Relaxed structures: P63/mmc Ti(0001) on P3121 BaZnO2(0001)

8 cells of Ti(0001) on 2 of BaZnO2(0001), with [11-20] along [11-20]; the film is strained by +0.1% and +0.1% in the plane and +0.1% along its normal. The learned potential PET-MAD placed the film on the substrate, for up to three pairs of terminations. DFT then relaxed up to 6 Å on each side of the interface, with the rest of the substrate held and the rest of the film rigid, and the same atoms of each slab alone.

The interface (Ba18O36Ti40Zn18), relaxed in r2SCAN+rVV10:
112
Lattice="5.8628 0 0 0 10.1546 0 0 0 44.8" pbc="T T F"
Ba 5.31 4.642 7.186
O 0.477 2.327 7.259
Ba 1.732 0.103 7.418
O 0.627 8.069 7.798
O 3.474 3.701 8.253
Zn 1.759 3.035 8.514
Zn 4.928 8.237 8.721
O 3.646 9.53 9.106
O 0.676 4.419 9.409
Ba 4.808 1.912 9.557
Ba 1.965 6.718 9.63
O 1.623 1.456 9.83
O 4.551 6.75 9.939
Zn 5.265 5.138 10.719
Zn 2.476 10.129 10.68
O 1.669 8.636 11.562
O 4.51 3.641 11.655
Ba 1.891 3.332 11.807
Ba 4.895 8.448 11.941
O 3.77 0.65 12.076
O 0.812 5.743 12.106
Zn 4.647 2.105 12.956
Zn 1.716 7.182 12.956
O 0.509 2.146 13.795
O 3.44 7.223 13.795
Ba 2.027 0 14.073
Ba 4.959 5.077 14.073
O 3.44 2.932 14.351
O 0.509 8.009 14.351
Zn 1.716 2.972 15.19
Zn 4.647 8.05 15.19
O 0.819 4.445 16.029
O 3.75 9.522 16.029
Ba 4.849 1.756 16.307
Ba 1.918 6.833 16.307
O 1.604 1.513 16.585
O 4.535 6.591 16.585
Zn 2.43 0 17.424
Zn 5.362 5.077 17.424
O 4.535 3.564 18.262
O 1.604 8.641 18.262
Ba 1.918 3.322 18.541
Ba 4.849 8.399 18.541
O 3.75 0.632 18.819
O 0.819 5.71 18.819
Zn 4.647 2.105 19.657
Zn 1.716 7.182 19.657
O 0.509 2.146 20.496
O 3.44 7.223 20.496
Ba 2.027 0 20.774
Ba 4.959 5.077 20.774
O 3.44 2.932 21.053
O 0.509 8.009 21.053
Zn 1.722 3.018 21.864
Zn 4.641 7.975 21.943
O 0.943 4.513 22.816
Ba 4.978 1.327 22.915
O 3.56 9.235 22.914
O 1.736 1.492 23.102
Ba 1.797 7.004 23.057
O 4.54 6.392 23.312
Zn 5.199 4.752 23.929
Zn 2.285 0.03 24.26
O 0.787 8.917 24.543
O 4.746 3.146 24.733
Ba 2.169 3.187 25.074
Ba 4.485 8.074 25.385
Zn 1.004 10.046 26.335
Zn 5.304 2.176 26.366
O 5.311 5.865 27.428
O 2.61 7.553 27.399
O 2.597 2.615 27.561
Ti 1.032 6.732 28.168
Ti 1.009 1.643 28.369
Ti 3.957 6.739 28.515
Ti 2.491 9.192 28.515
Ti 3.916 1.655 28.605
Ti 5.502 4.218 28.596
Ti 2.417 4.147 28.698
Ti 5.482 9.265 28.731
Ti 2.417 0.727 30.747
Ti 5.436 0.805 30.81
Ti 1.004 3.218 30.847
Ti 3.938 3.328 30.845
Ti 2.439 5.88 30.785
Ti 1.07 8.292 30.772
Ti 3.916 8.401 30.846
Ti 5.442 5.851 30.875
Ti 1.009 1.612 33.127
Ti 3.941 1.612 33.127
Ti 2.475 4.151 33.127
Ti 5.406 4.151 33.127
Ti 1.009 6.689 33.127
Ti 3.941 6.689 33.127
Ti 2.475 9.228 33.127
Ti 5.406 9.228 33.127
Ti 2.47 0.767 35.484
Ti 5.401 0.767 35.484
Ti 1.004 3.306 35.484
Ti 3.936 3.306 35.484
Ti 2.47 5.845 35.484
Ti 5.401 5.845 35.484
Ti 1.004 8.383 35.484
Ti 3.936 8.383 35.484
Ti 1.003 1.611 37.655
Ti 3.935 1.611 37.655
Ti 2.469 4.149 37.655
Ti 5.4 4.149 37.655
Ti 1.003 6.688 37.655
Ti 3.935 6.688 37.655
Ti 2.469 9.227 37.655
Ti 5.4 9.227 37.655

The strained slab of P63/mmc Ti(0001) alone (Ti40), relaxed in r2SCAN+rVV10:
40
Lattice="5.8628 0 0 0 10.1546 0 0 0 22.4" pbc="T T F"
Ti 0.971 1.542 6.697
Ti 3.897 1.542 6.697
Ti 2.431 4.078 6.697
Ti 5.364 4.078 6.698
Ti 0.965 6.618 6.696
Ti 3.899 6.619 6.697
Ti 2.432 9.156 6.7
Ti 5.362 9.155 6.696
Ti 2.433 0.689 8.844
Ti 5.364 0.689 8.84
Ti 0.966 3.228 8.843
Ti 3.896 3.228 8.842
Ti 2.431 5.767 8.841
Ti 5.363 5.766 8.842
Ti 0.965 8.305 8.843
Ti 3.898 8.304 8.843
Ti 0.971 1.536 11.201
Ti 3.903 1.536 11.201
Ti 2.437 4.074 11.201
Ti 5.368 4.074 11.201
Ti 0.971 6.613 11.201
Ti 3.903 6.613 11.201
Ti 2.437 9.152 11.201
Ti 5.368 9.152 11.201
Ti 2.432 0.691 13.559
Ti 5.364 0.691 13.559
Ti 0.967 3.229 13.559
Ti 3.898 3.229 13.559
Ti 2.432 5.768 13.559
Ti 5.364 5.768 13.559
Ti 0.967 8.307 13.559
Ti 3.898 8.307 13.559
Ti 0.965 1.534 15.729
Ti 3.897 1.534 15.729
Ti 2.431 4.073 15.729
Ti 5.362 4.073 15.729
Ti 0.965 6.611 15.729
Ti 3.897 6.611 15.729
Ti 2.431 9.15 15.729
Ti 5.362 9.15 15.729

The interface (Ba18O36Ti40Zn18), relaxed in r2SCAN+rVV10:
112
Lattice="5.8628 0 0 0 10.1546 0 0 0 43.2" pbc="T T F"
O 5.829 4.322 6.646
O 3.321 9.894 6.739
Zn 1.423 3.203 6.815
Zn 3.98 8.304 6.872
O 2.862 4.275 7.284
Ba 4.511 1.972 7.352
Ba 1.396 6.399 7.42
O 4.568 6.869 7.693
O 1.214 1.614 7.823
Zn 4.553 4.903 7.99
Zn 2.217 0.091 8.411
O 1.621 8.682 9.321
O 4.619 3.694 9.52
O 3.691 0.719 9.782
Ba 1.882 3.459 9.807
Ba 4.9 8.518 9.84
O 0.877 5.792 9.869
Zn 4.649 2.127 10.711
Zn 1.766 7.203 10.7
O 0.509 2.146 11.603
O 3.44 7.223 11.603
Ba 2.027 0 11.881
Ba 4.959 5.077 11.881
O 3.44 2.932 12.159
O 0.509 8.009 12.159
Zn 1.716 2.972 12.998
Zn 4.647 8.05 12.998
O 0.819 4.445 13.836
O 3.75 9.522 13.836
Ba 4.849 1.756 14.115
Ba 1.918 6.833 14.115
O 1.604 1.513 14.393
O 4.535 6.591 14.393
Zn 2.43 0 15.232
Zn 5.362 5.077 15.232
O 4.535 3.564 16.07
O 1.604 8.641 16.07
Ba 1.918 3.322 16.349
Ba 4.849 8.399 16.349
O 3.75 0.632 16.627
O 0.819 5.71 16.627
Zn 4.647 2.105 17.465
Zn 1.716 7.182 17.465
O 0.509 2.146 18.304
O 3.44 7.223 18.304
Ba 2.027 0 18.582
Ba 4.959 5.077 18.582
O 3.44 2.932 18.861
O 0.509 8.009 18.861
Zn 1.716 2.972 19.699
Zn 4.647 8.05 19.699
O 3.756 9.531 20.514
O 0.809 4.412 20.631
Ba 4.832 1.744 20.901
Ba 1.84 6.86 20.875
O 4.49 6.644 21.083
O 1.651 1.571 21.154
Zn 5.229 5.071 21.847
Zn 2.45 10.096 21.811
O 4.192 3.656 22.542
O 1.235 8.79 22.5
Ba 1.801 3.327 22.992
Ba 4.726 8.133 23.181
O 3.678 0.478 23.436
O 0.472 5.745 23.424
Ba 1.421 0.005 24.583
Ba 4.529 4.543 24.921
Zn 1.604 6.161 24.935
Zn 4.305 1.206 25.166
O 1.536 3.037 26.229
O 4.47 8.193 26.268
O 1.419 8.341 26.385
Ti 2.944 7.29 27.084
Ti 0.029 2.159 27.223
Ti 1.539 4.678 27.336
Ti 0.013 7.311 27.334
Ti 2.938 2.169 27.359
Ti 4.41 9.79 27.472
Ti 1.501 9.801 27.686
Ti 4.484 4.701 27.825
Ti 1.502 6.392 29.614
Ti 1.499 1.386 29.709
Ti 4.439 1.364 29.652
Ti 0.121 3.823 29.748
Ti 4.392 6.483 29.698
Ti 0.011 8.92 29.738
Ti 2.97 8.874 29.692
Ti 2.912 3.821 29.756
Ti 0.037 2.17 32.017
Ti 2.969 2.17 32.017
Ti 1.503 4.709 32.017
Ti 4.434 4.709 32.017
Ti 0.037 7.248 32.017
Ti 2.969 7.248 32.017
Ti 1.503 9.786 32.017
Ti 4.434 9.786 32.017
Ti 1.498 1.325 34.375
Ti 4.429 1.325 34.375
Ti 0.032 3.864 34.375
Ti 2.964 3.864 34.375
Ti 1.498 6.403 34.375
Ti 4.429 6.403 34.375
Ti 0.032 8.941 34.375
Ti 2.964 8.941 34.375
Ti 0.031 2.169 36.545
Ti 2.962 2.169 36.545
Ti 1.497 4.707 36.545
Ti 4.428 4.707 36.545
Ti 0.031 7.246 36.545
Ti 2.962 7.246 36.545
Ti 1.497 9.785 36.545
Ti 4.428 9.785 36.545

The interface (Ba18O36Ti40Zn18), relaxed in r2SCAN+rVV10:
112
Lattice="5.8628 0 0 0 10.1546 0 0 0 44.8" pbc="T T F"
Ba 2.254 0.129 6.993
O 3.331 2.409 7.258
O 0.81 8.397 7.585
Zn 2.039 3.201 8.195
Zn 5.075 8.2 8.397
O 3.73 9.442 8.865
O 0.964 4.343 9.082
Ba 4.883 1.852 9.206
Ba 2.026 6.802 9.184
O 1.532 1.399 9.352
O 4.649 6.717 9.582
Zn 5.415 5.117 10.286
Zn 2.407 10.13 10.262
O 4.557 3.622 11.17
O 1.649 8.645 11.194
Ba 1.922 3.298 11.454
Ba 4.873 8.479 11.539
O 3.71 0.707 11.65
O 0.862 5.687 11.75
Zn 4.647 2.105 12.553
Zn 1.716 7.182 12.553
O 0.509 2.146 13.392
O 3.44 7.223 13.392
Ba 2.027 0 13.67
Ba 4.959 5.077 13.67
O 3.44 2.932 13.948
O 0.509 8.009 13.948
Zn 1.716 2.972 14.787
Zn 4.647 8.05 14.787
O 0.819 4.445 15.625
O 3.75 9.522 15.625
Ba 4.849 1.756 15.904
Ba 1.918 6.833 15.904
O 1.604 1.513 16.182
O 4.535 6.591 16.182
Zn 2.43 0 17.021
Zn 5.362 5.077 17.021
O 4.535 3.564 17.859
O 1.604 8.641 17.859
Ba 1.918 3.322 18.137
Ba 4.849 8.399 18.137
O 3.75 0.632 18.416
O 0.819 5.71 18.416
Zn 4.647 2.105 19.254
Zn 1.716 7.182 19.254
O 0.509 2.146 20.093
O 3.44 7.223 20.093
Ba 2.027 0 20.371
Ba 4.959 5.077 20.371
O 3.44 2.932 20.65
O 0.509 8.009 20.65
Zn 1.711 2.913 21.481
Zn 4.667 8.12 21.486
O 0.885 4.43 22.294
O 3.701 9.527 22.38
Ba 4.762 1.824 22.627
Ba 2.024 6.833 22.646
O 1.514 1.425 22.887
O 4.661 6.8 22.976
Zn 5.453 5.159 23.523
Zn 2.357 10.111 23.829
O 4.165 3.9 24.188
O 1.71 8.501 24.665
Ba 1.824 3.134 24.817
Ba 4.923 8.695 24.823
O 3.773 0.88 24.924
O 0.822 5.703 25.102
Zn 1.619 7.162 26.186
Ba 4.464 5.166 26.262
Zn 4.377 1.559 26.549
O 1.633 3.556 27.599
O 4.555 8.548 27.635
Ti 0.124 2.66 28.547
Ti 1.593 5.229 28.573
Ti 3.052 7.765 28.585
Ti 1.585 0.146 28.719
Ti 3.045 2.687 28.684
Ti 0.118 7.757 28.684
Ti 4.547 0.084 28.762
Ti 4.532 5.249 29.198
Ti 1.572 1.796 30.915
Ti 4.534 1.884 30.948
Ti 1.599 6.865 30.917
Ti 3.019 9.433 30.927
Ti 0.22 4.289 31.023
Ti 0.175 9.428 30.962
Ti 2.971 4.308 31.057
Ti 4.518 7.038 31.052
Ti 1.596 0.14 33.297
Ti 4.527 0.14 33.297
Ti 0.13 2.679 33.297
Ti 3.062 2.679 33.297
Ti 1.596 5.217 33.297
Ti 4.527 5.217 33.297
Ti 0.13 7.756 33.297
Ti 3.062 7.756 33.297
Ti 1.591 1.834 35.654
Ti 4.522 1.834 35.654
Ti 0.125 4.372 35.654
Ti 3.057 4.372 35.654
Ti 1.591 6.911 35.654
Ti 4.522 6.911 35.654
Ti 0.125 9.45 35.654
Ti 3.057 9.45 35.654
Ti 1.59 0.138 37.825
Ti 4.521 0.138 37.825
Ti 0.124 2.677 37.825
Ti 3.056 2.677 37.825
Ti 1.59 5.216 37.825
Ti 4.521 5.216 37.825
Ti 0.124 7.754 37.825
Ti 3.056 7.754 37.825
